Relaxed point defects in ZnS (P63mc)

Each is one defect in a periodic cell, named by the atoms that it adds and removes. Nearby atoms may have rearranged, and its site needn't be the most stable one. Unless it was free, the lattice is the bulk crystal's, which may come from another functional.

One S vacancy (S89Zn90, charge +2), relaxed in r2SCAN:
179
Lattice="11.4306 0 0 5.7153 9.8992 0 0 0 31.1328" pbc="T T T"
S 3.827 0.009 2.31
S 7.614 0.01 2.311
S 1.921 3.311 2.311
S 5.718 3.3 2.309
S 9.517 3.312 2.313
S 3.816 6.589 2.312
S 7.625 6.587 2.311
S 11.437 6.604 2.319
S 0.008 0.006 2.364
Zn 11.432 2.254 3.031
Zn 7.667 8.773 3.026
Zn 15.203 8.777 3.027
Zn 3.817 2.204 3.059
Zn 7.614 2.205 3.059
Zn 5.717 5.489 3.058
Zn 9.533 5.505 3.067
Zn 13.334 5.504 3.067
Zn 11.434 8.796 3.068
S 3.832 2.212 5.426
S 7.619 2.218 5.426
S 11.444 2.258 5.43
S 5.726 5.494 5.424
S 9.539 5.512 5.436
S 13.341 5.518 5.436
S 7.668 8.786 5.426
S 11.445 8.809 5.437
S 15.211 8.781 5.426
Zn 0.008 0.012 5.497
Zn 3.846 0.038 6.174
Zn 7.617 0.042 6.172
Zn 1.96 3.323 6.17
Zn 5.725 3.311 6.215
Zn 9.505 3.317 6.169
Zn 3.84 6.575 6.172
Zn 7.617 6.579 6.169
Zn 11.441 6.616 6.206
S 9.548 3.315 8.53
S 13.313 3.32 8.531
S 7.644 6.612 8.529
S 11.434 6.603 8.549
S 15.222 6.614 8.532
S 9.529 9.873 8.534
S 13.336 9.874 8.533
S 5.716 3.302 8.562
Zn 5.719 1.092 9.349
Zn 3.804 4.412 9.349
Zn 7.631 4.407 9.349
Zn 11.431 4.438 9.392
Zn 9.557 7.683 9.392
Zn 13.313 7.686 9.392
Zn 2.365 1.368 9.546
Zn 9.071 1.365 9.547
Zn 5.719 7.174 9.549
S 1.893 1.094 11.714
S 5.715 1.111 11.671
S 9.53 1.091 11.716
S 3.816 4.398 11.671
S 7.612 4.397 11.67
S 11.43 4.408 11.688
S 5.714 7.709 11.716
S 9.532 7.693 11.688
S 13.322 7.697 11.687
Zn 3.832 2.217 12.537
Zn 7.6 2.217 12.541
Zn 11.43 2.243 12.514
Zn 5.717 5.477 12.54
Zn 9.519 5.497 12.502
Zn 13.346 5.498 12.5
Zn 7.658 8.779 12.513
Zn 11.429 8.816 12.501
Zn 15.204 8.776 12.512
S 3.809 2.201 14.823
S 7.612 2.201 14.827
S 11.428 2.199 14.807
S 5.711 5.496 14.826
S 9.522 5.501 14.8
S 13.333 5.501 14.799
S 7.615 8.799 14.806
S 11.428 8.798 14.8
S 15.239 8.798 14.805
Zn 11.43 0.003 15.611
Zn 5.713 3.303 15.632
Zn 9.527 3.309 15.611
Zn 13.333 3.31 15.613
Zn 7.625 6.601 15.612
Zn 11.431 6.602 15.609
Zn 15.234 6.601 15.613
Zn 9.528 9.896 15.611
Zn 13.333 9.895 15.612
S 5.71 3.297 17.93
S 9.521 3.297 17.913
S 13.329 3.296 17.915
S 7.616 6.597 17.915
S 11.425 6.598 17.914
S 15.235 6.597 17.916
S 9.52 9.895 17.913
S 13.33 9.895 17.914
S 17.14 9.897 17.913
Zn 1.903 1.099 18.712
Zn 5.713 1.096 18.715
Zn 9.523 1.1 18.712
Zn 3.805 4.401 18.713
Zn 7.621 4.401 18.714
Zn 11.428 4.401 18.712
Zn 5.713 7.7 18.711
Zn 9.524 7.7 18.713
Zn 13.333 7.699 18.712
S 1.895 1.089 21.03
S 5.706 1.089 21.032
S 9.516 1.089 21.029
S 3.8 4.39 21.031
S 7.611 4.39 21.031
S 11.42 4.389 21.03
S 5.705 7.69 21.029
S 9.516 7.688 21.03
S 13.325 7.688 21.03
Zn 5.703 3.286 21.813
Zn 9.513 3.285 21.813
Zn 13.323 3.286 21.812
Zn 7.607 6.587 21.812
Zn 11.418 6.585 21.812
Zn 15.228 6.587 21.812
Zn 9.512 9.885 21.811
Zn 13.324 9.884 21.812
Zn 17.133 9.885 21.814
S 5.711 3.297 24.139
S 9.521 3.295 24.138
S 13.331 3.296 24.137
S 7.616 6.597 24.138
S 11.426 6.596 24.136
S 15.236 6.596 24.137
S 9.52 9.895 24.136
S 13.332 9.895 24.137
S 17.142 9.896 24.139
Zn 3.802 2.193 24.908
Zn 7.614 2.193 24.908
Zn 11.424 2.194 24.91
Zn 5.708 5.495 24.908
Zn 9.519 5.494 24.905
Zn 13.328 5.494 24.906
Zn 7.613 8.794 24.91
Zn 11.423 8.793 24.905
Zn 15.234 8.793 24.91
S 3.808 2.199 27.243
S 7.625 2.199 27.242
S 11.432 2.2 27.245
S 5.716 5.504 27.243
S 9.528 5.501 27.239
S 13.336 5.501 27.239
S 7.621 8.8 27.245
S 11.432 8.799 27.239
S 15.242 8.8 27.245
Zn 1.902 1.097 27.997
Zn 5.714 1.098 27.986
Zn 9.526 1.097 27.998
Zn 3.809 4.399 27.986
Zn 7.619 4.398 27.985
Zn 11.429 4.399 27.99
Zn 5.714 7.7 27.999
Zn 9.525 7.697 27.991
Zn 13.334 7.697 27.991
S 5.717 1.102 30.335
S 3.814 4.399 30.335
S 7.619 4.398 30.334
S 11.431 4.401 30.342
S 9.528 7.699 30.343
S 13.337 7.701 30.342
S 1.906 1.102 30.353
S 9.529 1.101 30.355
S 5.717 7.701 30.355
Zn 0.001 -0.001 31.094
Zn 5.714 3.297 31.085
Zn 9.521 3.305 31.086
Zn 13.337 3.305 31.085
Zn 3.806 6.592 31.086
Zn 7.623 6.591 31.085
Zn 11.431 6.598 31.091
Zn 9.53 9.897 31.084
Zn 13.329 9.898 31.085

One S vacancy (S89Zn90, charge -2), relaxed in r2SCAN:
179
Lattice="11.4306 0 0 5.7153 9.8992 0 0 0 31.1328" pbc="T T T"
S 1.903 3.284 2.299
S 5.721 3.283 2.319
S 9.536 3.281 2.295
S 3.813 6.58 2.319
S 7.627 6.58 2.319
S 11.435 6.557 2.27
S 9.538 9.874 2.328
S 13.334 9.872 2.325
S 5.72 9.876 2.355
Zn 3.805 2.18 3.057
Zn 7.63 2.177 3.057
Zn 11.432 2.187 3.067
Zn 5.717 5.482 3.067
Zn 9.533 5.471 3.057
Zn 13.331 5.474 3.058
Zn 7.627 8.776 3.073
Zn 11.432 8.754 3.055
Zn 15.239 8.776 3.073
S 3.817 2.195 5.429
S 7.63 2.197 5.429
S 11.439 2.2 5.438
S 5.725 5.499 5.435
S 9.539 5.499 5.427
S 13.345 5.498 5.428
S 7.63 8.792 5.441
S 11.442 8.783 5.429
S 15.247 8.795 5.44
Zn 0.011 0.001 6.193
Zn 7.627 -0.001 6.191
Zn 1.917 3.303 6.194
Zn 5.725 3.299 6.188
Zn 9.536 3.303 6.194
Zn 3.82 6.599 6.198
Zn 7.637 6.595 6.199
Zn 11.446 6.594 6.206
Zn 9.542 9.894 6.189
S 0.005 0.002 8.548
S 3.818 0.002 8.546
S 7.624 0.003 8.547
S 1.91 3.302 8.549
S 5.722 3.302 8.545
S 9.531 3.302 8.548
S 3.815 6.599 8.552
S 7.626 6.6 8.552
S 11.436 6.6 8.557
Zn 1.914 1.104 9.326
Zn 5.723 1.106 9.331
Zn 9.533 1.104 9.328
Zn 3.82 4.402 9.333
Zn 7.629 4.403 9.333
Zn 11.439 4.402 9.337
Zn 5.723 7.705 9.33
Zn 9.533 7.706 9.332
Zn 13.344 7.706 9.333
S 1.908 1.107 11.669
S 5.719 1.107 11.672
S 9.53 1.106 11.67
S 3.814 4.405 11.674
S 7.623 4.405 11.674
S 11.434 4.408 11.678
S 5.719 7.706 11.672
S 9.529 7.706 11.674
S 13.339 7.706 11.675
Zn 3.815 2.208 12.467
Zn 7.629 2.208 12.467
Zn 11.437 2.21 12.468
Zn 5.722 5.511 12.469
Zn 9.53 5.51 12.47
Zn 13.344 5.51 12.472
Zn 7.627 8.811 12.467
Zn 11.437 8.811 12.469
Zn 15.247 8.81 12.467
S 3.813 2.21 14.792
S 7.621 2.21 14.792
S 11.432 2.216 14.794
S 5.717 5.51 14.795
S 9.524 5.513 14.797
S 13.339 5.513 14.797
S 7.621 8.814 14.793
S 11.432 8.811 14.795
S 15.243 8.812 14.793
Zn 3.814 0.015 15.594
Zn 7.626 0.015 15.594
Zn 11.434 0.02 15.592
Zn 5.72 3.312 15.592
Zn 9.528 3.315 15.593
Zn 13.342 3.315 15.593
Zn 7.622 6.62 15.596
Zn 11.435 6.615 15.594
Zn 15.248 6.618 15.596
S 3.803 0.016 17.907
S 7.619 0.016 17.907
S 11.427 0.028 17.902
S 5.712 3.311 17.902
S 9.519 3.315 17.905
S 13.334 3.316 17.904
S 7.604 6.629 17.91
S 11.427 6.615 17.906
S 15.248 6.625 17.91
Zn 1.902 1.122 18.725
Zn 5.714 1.116 18.716
Zn 9.527 1.119 18.728
Zn 3.814 4.424 18.709
Zn 7.615 4.427 18.707
Zn 11.43 4.418 18.714
Zn 5.712 7.747 18.747
Zn 9.523 7.718 18.716
Zn 13.336 7.717 18.716
S 1.892 1.123 21.032
S 5.695 1.117 21.028
S 9.516 1.115 21.036
S 3.814 4.421 21.016
S 7.579 4.426 21.013
S 11.417 4.411 21.017
S 9.515 7.716 21.026
S 13.325 7.713 21.025
S 5.706 7.777 21.059
Zn 7.601 0.016 21.845
Zn 9.489 3.322 21.828
Zn 13.329 3.319 21.846
Zn 7.591 6.622 21.834
Zn 11.415 6.603 21.841
Zn 15.244 6.618 21.827
Zn 3.783 0.017 21.853
Zn 5.693 3.307 21.874
Zn 11.423 0.081 21.972
S 7.616 0.012 24.145
S 1.928 3.341 24.122
S 9.479 3.35 24.102
S 11.429 6.604 24.142
S 7.585 6.667 24.133
S 15.267 6.66 24.127
S 3.797 0.015 24.15
S 5.711 3.288 24.181
S 11.42 0.233 24.274
Zn 5.709 5.503 24.932
Zn 9.473 5.523 24.927
Zn 13.376 5.519 24.929
Zn 11.418 8.802 24.928
Zn 15.294 8.872 24.939
Zn 3.769 2.218 24.995
Zn 7.652 2.217 24.993
Zn 7.546 8.879 24.955
Zn 11.397 2.66 25.437
S 9.505 5.516 27.233
S 13.351 5.496 27.24
S 11.435 8.818 27.248
S 15.242 8.77 27.246
S 3.659 2.105 27.298
S 7.792 2.102 27.296
S 5.714 5.413 27.254
S 7.617 8.757 27.26
Zn 11.41 4.037 27.419
Zn 10.244 1.047 28.034
Zn 5.72 1.159 27.969
Zn 3.772 4.309 27.974
Zn 7.659 4.31 27.97
Zn 5.709 7.637 27.965
Zn 9.523 7.692 27.991
Zn 13.335 7.682 27.989
Zn 1.244 1.034 28.065
S 11.433 4.295 30.118
S 5.722 1.074 30.345
S 3.803 4.364 30.348
S 7.634 4.363 30.346
S 5.719 7.67 30.344
S 9.544 7.653 30.35
S 13.326 7.652 30.348
S 1.922 1.047 30.404
S 9.523 1.047 30.377
Zn 9.58 3.256 31.038
Zn 13.28 3.261 31.044
Zn 11.432 6.444 30.994
Zn 5.716 3.27 31.084
Zn 3.812 6.562 31.079
Zn 7.622 6.561 31.078
Zn 5.715 9.879 31.123
Zn 9.535 9.859 31.086
Zn 13.336 9.86 31.083

One S vacancy (S89Zn90, charge +1, atomic moments summing to 0.3 μB), relaxed in r2SCAN:
179
Lattice="11.4306 0 0 5.7153 9.8992 0 0 0 31.1328" pbc="T T T"
S 0.006 0.005 2.336
S 3.819 0.004 2.312
S 7.621 0.005 2.312
S 1.913 3.307 2.313
S 5.719 3.302 2.308
S 9.525 3.308 2.312
S 3.813 6.598 2.312
S 7.627 6.597 2.312
S 11.436 6.604 2.319
Zn 3.813 2.201 3.078
Zn 7.619 2.202 3.077
Zn 11.431 2.223 3.066
Zn 5.717 5.497 3.073
Zn 9.531 5.503 3.086
Zn 13.335 5.502 3.089
Zn 7.639 8.788 3.066
Zn 11.432 8.799 3.088
Zn 15.226 8.79 3.066
S 3.822 2.21 5.434
S 7.629 2.221 5.432
S 11.442 2.244 5.444
S 5.735 5.501 5.427
S 9.544 5.516 5.441
S 13.345 5.512 5.445
S 7.652 8.794 5.445
S 11.442 8.814 5.445
S 15.226 8.79 5.446
Zn 0.009 0.016 5.831
Zn 3.838 0.031 6.229
Zn 7.62 0.041 6.214
Zn 1.946 3.321 6.231
Zn 5.726 3.312 6.226
Zn 9.518 3.327 6.219
Zn 3.842 6.577 6.212
Zn 7.631 6.587 6.216
Zn 11.447 6.62 6.232
S 3.782 0.001 8.564
S 7.645 0.002 8.554
S 5.715 3.3 8.561
S 9.543 3.303 8.553
S 13.321 3.28 8.565
S 7.629 6.615 8.551
S 11.437 6.608 8.564
S 15.247 6.618 8.552
Zn 1.935 1.121 9.388
Zn 5.715 1.1 9.352
Zn 9.425 1.176 9.412
Zn 3.809 4.4 9.352
Zn 7.62 4.401 9.354
Zn 11.438 4.419 9.36
Zn 5.724 7.555 9.417
Zn 9.541 7.702 9.361
Zn 13.337 7.704 9.363
S 1.887 1.092 11.683
S 5.716 1.101 11.675
S 9.541 1.093 11.688
S 3.809 4.404 11.675
S 7.622 4.403 11.674
S 11.429 4.409 11.675
S 5.715 7.717 11.689
S 9.531 7.697 11.675
S 13.33 7.698 11.677
Zn 3.815 2.206 12.476
Zn 7.619 2.209 12.481
Zn 11.435 2.229 12.484
Zn 5.719 5.496 12.484
Zn 9.529 5.504 12.483
Zn 13.338 5.503 12.482
Zn 7.645 8.794 12.483
Zn 11.432 8.806 12.481
Zn 15.222 8.791 12.485
S 3.808 2.2 14.795
S 7.618 2.2 14.797
S 11.428 2.201 14.799
S 5.713 5.499 14.799
S 9.522 5.499 14.8
S 13.335 5.499 14.799
S 7.619 8.799 14.799
S 11.429 8.801 14.799
S 15.238 8.8 14.8
Zn 0.002 0.004 15.593
Zn 3.812 0.004 15.595
Zn 7.62 0.003 15.595
Zn 1.907 3.303 15.594
Zn 5.715 3.301 15.597
Zn 9.526 3.303 15.595
Zn 3.81 6.601 15.595
Zn 7.622 6.602 15.595
Zn 11.432 6.603 15.591
S 5.709 3.297 17.915
S 9.521 3.298 17.913
S 13.331 3.298 17.912
S 7.616 6.597 17.913
S 11.426 6.597 17.91
S 15.235 6.597 17.913
S 9.52 9.897 17.913
S 13.331 9.896 17.913
S 17.141 9.896 17.912
Zn 1.903 1.101 18.702
Zn 5.714 1.1 18.703
Zn 9.524 1.1 18.702
Zn 3.808 4.4 18.704
Zn 7.619 4.4 18.703
Zn 11.429 4.401 18.703
Zn 5.714 7.699 18.702
Zn 9.525 7.699 18.703
Zn 13.333 7.699 18.704
S 1.895 1.088 21.029
S 5.705 1.089 21.03
S 9.515 1.088 21.029
S 3.8 4.388 21.031
S 7.61 4.388 21.03
S 11.42 4.387 21.03
S 5.705 7.688 21.029
S 9.514 7.688 21.03
S 13.326 7.688 21.031
Zn 5.702 3.285 21.811
Zn 9.512 3.284 21.81
Zn 13.322 3.285 21.81
Zn 7.607 6.584 21.81
Zn 11.417 6.584 21.808
Zn 15.228 6.585 21.81
Zn 9.512 9.884 21.81
Zn 13.323 9.884 21.81
Zn 17.132 9.884 21.809
S 5.71 3.296 24.139
S 9.522 3.296 24.138
S 13.33 3.296 24.137
S 7.616 6.596 24.138
S 11.426 6.595 24.135
S 15.235 6.596 24.137
S 9.52 9.894 24.138
S 13.331 9.893 24.138
S 17.141 9.895 24.138
Zn 3.802 2.193 24.91
Zn 7.614 2.192 24.91
Zn 11.423 2.193 24.913
Zn 5.707 5.495 24.91
Zn 9.519 5.493 24.91
Zn 13.327 5.493 24.911
Zn 7.613 8.793 24.913
Zn 11.423 8.792 24.91
Zn 15.234 8.793 24.913
S 3.808 2.198 27.241
S 7.622 2.198 27.24
S 11.43 2.199 27.244
S 5.715 5.502 27.241
S 9.526 5.499 27.241
S 13.335 5.499 27.242
S 7.62 8.798 27.245
S 11.431 8.798 27.241
S 15.24 8.798 27.244
Zn 1.901 1.096 28.008
Zn 5.713 1.097 27.998
Zn 9.523 1.096 28.008
Zn 3.808 4.397 27.998
Zn 7.617 4.396 27.998
Zn 11.428 4.397 28.003
Zn 5.712 7.697 28.008
Zn 9.524 7.696 28.003
Zn 13.332 7.696 28.004
S 1.906 1.101 30.348
S 5.718 1.102 30.338
S 9.529 1.102 30.348
S 3.812 4.401 30.338
S 7.622 4.4 30.337
S 11.433 4.403 30.342
S 5.718 7.702 30.349
S 9.528 7.7 30.343
S 13.338 7.7 30.343
Zn 0 0 31.105
Zn 1.905 3.302 31.098
Zn 5.714 3.299 31.096
Zn 9.524 3.302 31.097
Zn 3.809 6.596 31.098
Zn 7.622 6.595 31.097
Zn 11.43 6.599 31.104
Zn 9.527 9.897 31.098
Zn 13.333 9.898 31.097

One S vacancy (S89Zn90, charge -1, atomic moments summing to 0.6 μB), relaxed in r2SCAN:
179
Lattice="11.4306 0 0 5.7153 9.8992 0 0 0 31.1328" pbc="T T T"
S 1.904 3.28 2.291
S 5.723 3.283 2.306
S 9.539 3.279 2.289
S 3.818 6.579 2.305
S 7.626 6.579 2.304
S 11.438 6.557 2.257
S 5.721 9.876 2.329
S 9.53 9.877 2.296
S 13.343 9.876 2.29
Zn 11.433 8.758 3.043
Zn 3.81 2.177 3.06
Zn 7.628 2.175 3.059
Zn 11.433 2.181 3.073
Zn 5.719 5.48 3.076
Zn 9.532 5.474 3.059
Zn 13.337 5.474 3.062
Zn 7.626 8.774 3.074
Zn 15.24 8.775 3.074
S 3.819 2.191 5.416
S 7.635 2.196 5.415
S 11.443 2.195 5.427
S 5.728 5.494 5.43
S 9.541 5.492 5.413
S 13.346 5.493 5.417
S 7.633 8.79 5.427
S 11.445 8.785 5.405
S 15.252 8.793 5.427
Zn 1.921 3.298 6.2
Zn 5.73 3.293 6.193
Zn 9.541 3.298 6.2
Zn 3.822 6.595 6.201
Zn 7.641 6.592 6.201
Zn 11.445 6.595 6.197
Zn 5.731 9.896 6.201
Zn 9.546 9.89 6.189
Zn 13.346 9.896 6.189
S 0.007 0.002 8.547
S 7.621 0 8.537
S 1.909 3.3 8.546
S 5.723 3.301 8.541
S 9.532 3.299 8.546
S 3.816 6.597 8.547
S 7.626 6.598 8.547
S 11.438 6.603 8.544
S 9.537 9.897 8.538
Zn 1.919 1.101 9.331
Zn 5.724 1.104 9.335
Zn 9.531 1.101 9.332
Zn 3.82 4.4 9.336
Zn 7.63 4.402 9.336
Zn 11.439 4.405 9.335
Zn 5.724 7.703 9.334
Zn 9.534 7.703 9.335
Zn 13.345 7.705 9.335
S 1.908 1.106 11.672
S 5.718 1.107 11.675
S 9.528 1.106 11.673
S 3.814 4.406 11.676
S 7.622 4.406 11.676
S 11.434 4.409 11.676
S 5.718 7.706 11.675
S 9.529 7.707 11.675
S 13.337 7.707 11.675
Zn 3.815 2.21 12.469
Zn 7.627 2.21 12.469
Zn 11.436 2.211 12.469
Zn 5.721 5.511 12.472
Zn 9.53 5.511 12.47
Zn 13.343 5.511 12.472
Zn 7.626 8.81 12.47
Zn 11.436 8.811 12.472
Zn 15.246 8.809 12.469
S 3.81 2.214 14.8
S 7.619 2.214 14.8
S 11.43 2.217 14.801
S 5.715 5.513 14.803
S 9.523 5.515 14.802
S 13.337 5.514 14.803
S 7.619 8.814 14.802
S 11.43 8.814 14.803
S 15.242 8.813 14.801
Zn 3.812 0.019 15.594
Zn 7.625 0.019 15.593
Zn 11.433 0.022 15.594
Zn 5.718 3.317 15.594
Zn 9.527 3.319 15.593
Zn 13.34 3.318 15.593
Zn 7.621 6.619 15.597
Zn 11.433 6.617 15.592
Zn 15.246 6.618 15.597
S 3.804 0.02 17.916
S 7.619 0.019 17.916
S 11.426 0.027 17.917
S 5.711 3.318 17.917
S 9.518 3.32 17.917
S 13.335 3.321 17.917
S 7.606 6.624 17.923
S 11.427 6.616 17.914
S 15.247 6.622 17.924
Zn 1.903 1.127 18.721
Zn 5.714 1.121 18.711
Zn 9.526 1.125 18.723
Zn 3.811 4.423 18.721
Zn 7.617 4.424 18.719
Zn 11.43 4.419 18.714
Zn 5.714 7.743 18.744
Zn 9.524 7.721 18.708
Zn 13.336 7.721 18.709
S 1.888 1.132 21.045
S 5.696 1.117 21.035
S 9.518 1.122 21.049
S 3.79 4.41 21.048
S 7.6 4.416 21.046
S 11.409 4.409 21.036
S 9.509 7.718 21.03
S 13.319 7.716 21.03
S 5.699 7.774 21.073
Zn 3.783 0.018 21.833
Zn 7.602 0.018 21.83
Zn 7.589 6.621 21.823
Zn 11.409 6.609 21.825
Zn 15.231 6.617 21.817
Zn 11.422 0.081 21.949
Zn 5.692 3.309 21.857
Zn 9.506 3.312 21.871
Zn 13.301 3.316 21.881
S 3.796 0.019 24.146
S 7.614 0.014 24.143
S 11.43 6.611 24.139
S 15.262 6.647 24.132
S 7.589 6.65 24.137
S 5.712 3.288 24.179
S 9.528 3.323 24.181
S 13.306 3.317 24.195
S 11.418 0.203 24.281
Zn 5.708 5.501 24.928
Zn 9.485 5.527 24.916
Zn 13.368 5.523 24.917
Zn 11.415 8.808 24.919
Zn 7.564 8.857 24.933
Zn 15.272 8.852 24.93
Zn 3.774 2.218 24.974
Zn 7.643 2.212 24.978
Zn 11.399 2.473 25.459
S 9.523 5.488 27.226
S 13.325 5.471 27.232
S 7.604 8.783 27.249
S 11.434 8.8 27.242
S 15.264 8.796 27.247
S 3.667 2.118 27.288
S 7.784 2.115 27.289
S 5.714 5.428 27.253
Zn 11.405 4.054 27.61
Zn 1.396 1.111 27.974
Zn 5.722 1.123 27.975
Zn 10.084 1.129 27.963
Zn 3.776 4.329 27.984
Zn 7.651 4.328 27.982
Zn 5.715 7.643 27.983
Zn 9.521 7.686 27.993
Zn 13.339 7.682 27.99
S 11.437 4.307 30.143
S 1.889 1.068 30.327
S 5.72 1.077 30.327
S 9.562 1.069 30.317
S 3.807 4.365 30.338
S 7.636 4.364 30.338
S 5.719 7.661 30.339
S 9.538 7.665 30.332
S 13.332 7.665 30.33
Zn 11.431 6.484 31.012
Zn 5.718 3.273 31.09
Zn 9.572 3.264 31.066
Zn 13.296 3.267 31.068
Zn 3.808 6.562 31.086
Zn 7.625 6.561 31.085
Zn 5.719 9.865 31.121
Zn 9.518 9.871 31.072
Zn 13.351 9.876 31.063

One Zn vacancy (S90Zn89, charge -2), relaxed in r2SCAN:
179
Lattice="11.4306 0 0 5.7153 9.8992 0 0 0 31.1328" pbc="T T T"
Zn 5.714 3.298 0.025
Zn 9.523 3.296 0.026
Zn 13.332 3.296 0.023
Zn 3.809 6.596 0.025
Zn 7.617 6.596 0.026
Zn 11.427 6.595 0.023
Zn 9.522 9.896 0.022
Zn 13.333 9.896 0.024
Zn 17.142 9.897 0.025
S 0.004 0.003 2.338
S 3.812 0.004 2.336
S 7.623 0.002 2.338
S 1.91 3.302 2.336
S 5.717 3.303 2.338
S 9.529 3.302 2.34
S 3.813 6.601 2.338
S 7.623 6.603 2.34
S 11.435 6.602 2.337
Zn 3.809 2.199 3.146
Zn 7.619 2.2 3.143
Zn 11.432 2.2 3.146
Zn 5.715 5.499 3.145
Zn 9.526 5.499 3.144
Zn 13.336 5.498 3.145
Zn 7.62 8.8 3.145
Zn 11.428 8.799 3.141
Zn 15.241 8.799 3.144
S 7.631 2.214 5.449
S 11.435 8.81 5.446
S 3.816 2.213 5.453
S 11.438 2.215 5.451
S 5.719 5.511 5.454
S 9.527 5.508 5.451
S 13.341 5.512 5.451
S 7.619 8.811 5.452
S 15.251 8.815 5.451
Zn 3.816 0.014 6.26
Zn 7.627 0.015 6.259
Zn 11.44 0.025 6.286
Zn 5.726 3.311 6.266
Zn 9.541 3.314 6.287
Zn 13.344 3.317 6.282
Zn 7.628 6.616 6.27
Zn 11.435 6.615 6.262
Zn 15.246 6.62 6.266
S 3.807 0.004 8.554
S 7.62 0.002 8.552
S 11.433 0.02 8.573
S 5.717 3.304 8.567
S 9.541 3.297 8.573
S 13.331 3.3 8.568
S 3.816 6.604 8.568
S 7.614 6.598 8.572
S 11.431 6.601 8.557
Zn 5.717 1.094 9.368
Zn 3.798 4.396 9.375
Zn 7.646 4.387 9.378
Zn 5.718 7.734 9.38
Zn 9.533 7.708 9.369
Zn 13.332 7.709 9.368
Zn 1.917 1.108 9.461
Zn 9.523 1.102 9.456
Zn 11.44 4.412 9.462
S 5.705 1.109 11.681
S 9.585 1.141 11.704
S 1.825 1.152 11.709
S 11.434 4.302 11.709
S 3.806 4.403 11.685
S 7.626 4.396 11.688
S 5.711 7.716 11.691
S 9.513 7.691 11.68
S 13.336 7.688 11.68
Zn 7.688 2.148 12.408
Zn 3.73 2.156 12.405
Zn 5.72 5.51 12.426
Zn 9.618 5.459 12.411
Zn 13.249 5.458 12.408
Zn 11.427 8.799 12.419
Zn 7.632 8.901 12.411
Zn 15.222 8.894 12.407
S 11.43 2.2 14.723
S 3.803 2.213 14.782
S 7.622 2.208 14.783
S 5.714 5.501 14.784
S 9.52 5.491 14.787
S 13.343 5.493 14.784
S 7.61 8.805 14.786
S 11.427 8.797 14.782
S 15.245 8.802 14.782
Zn 3.799 0.016 15.514
Zn 7.632 0.012 15.515
Zn 11.43 0.089 15.511
Zn 5.717 3.292 15.519
Zn 9.602 3.259 15.508
Zn 13.261 3.261 15.508
Zn 7.631 6.611 15.516
Zn 11.434 6.583 15.515
Zn 15.234 6.611 15.52
S 1.908 3.301 17.899
S 5.713 3.3 17.893
S 9.516 3.303 17.899
S 3.808 6.598 17.895
S 7.618 6.596 17.891
S 11.426 6.596 17.89
S 5.712 9.891 17.901
S 9.521 9.898 17.889
S 13.332 9.897 17.89
Zn 1.898 1.105 18.634
Zn 5.715 1.101 18.635
Zn 9.531 1.106 18.633
Zn 3.808 4.399 18.637
Zn 7.622 4.4 18.64
Zn 11.43 4.392 18.635
Zn 5.717 7.702 18.637
Zn 9.525 7.7 18.636
Zn 13.334 7.699 18.634
S 1.901 1.091 21.01
S 5.712 1.091 21.007
S 9.521 1.09 21.008
S 3.809 4.393 21.009
S 7.612 4.391 21.013
S 11.428 4.391 21.01
S 5.71 7.687 21.01
S 9.521 7.69 21.009
S 13.332 7.691 21.006
Zn 1.901 3.288 21.764
Zn 5.707 3.287 21.77
Zn 9.519 3.288 21.762
Zn 3.803 6.587 21.77
Zn 7.613 6.587 21.769
Zn 11.425 6.587 21.764
Zn 5.709 9.886 21.763
Zn 9.519 9.887 21.764
Zn 13.33 9.887 21.765
S 5.714 3.296 24.124
S 9.523 3.297 24.119
S 13.333 3.296 24.121
S 7.619 6.597 24.123
S 11.427 6.596 24.12
S 15.238 6.597 24.125
S 5.713 9.897 24.12
S 9.523 9.896 24.12
S 13.332 9.896 24.121
Zn 3.804 2.194 24.897
Zn 7.617 2.194 24.898
Zn 11.425 2.195 24.895
Zn 5.71 5.495 24.898
Zn 9.521 5.493 24.898
Zn 13.329 5.494 24.897
Zn 7.615 8.795 24.898
Zn 11.425 8.793 24.898
Zn 15.236 8.796 24.897
S 3.809 2.199 27.24
S 7.62 2.198 27.241
S 11.43 2.199 27.238
S 5.714 5.499 27.24
S 9.526 5.498 27.241
S 13.336 5.499 27.239
S 7.62 8.799 27.24
S 11.431 8.799 27.24
S 15.24 8.798 27.24
Zn 1.901 1.097 28.031
Zn 5.711 1.096 28.031
Zn 9.523 1.096 28.03
Zn 3.806 4.396 28.031
Zn 7.616 4.396 28.03
Zn 11.428 4.395 28.03
Zn 5.712 7.696 28.031
Zn 9.522 7.696 28.03
Zn 13.332 7.695 28.031
S 1.905 1.099 30.36
S 5.716 1.101 30.36
S 9.526 1.101 30.358
S 3.81 4.399 30.361
S 7.623 4.399 30.359
S 11.43 4.399 30.358
S 5.717 7.7 30.36
S 9.525 7.698 30.359
S 13.337 7.699 30.361
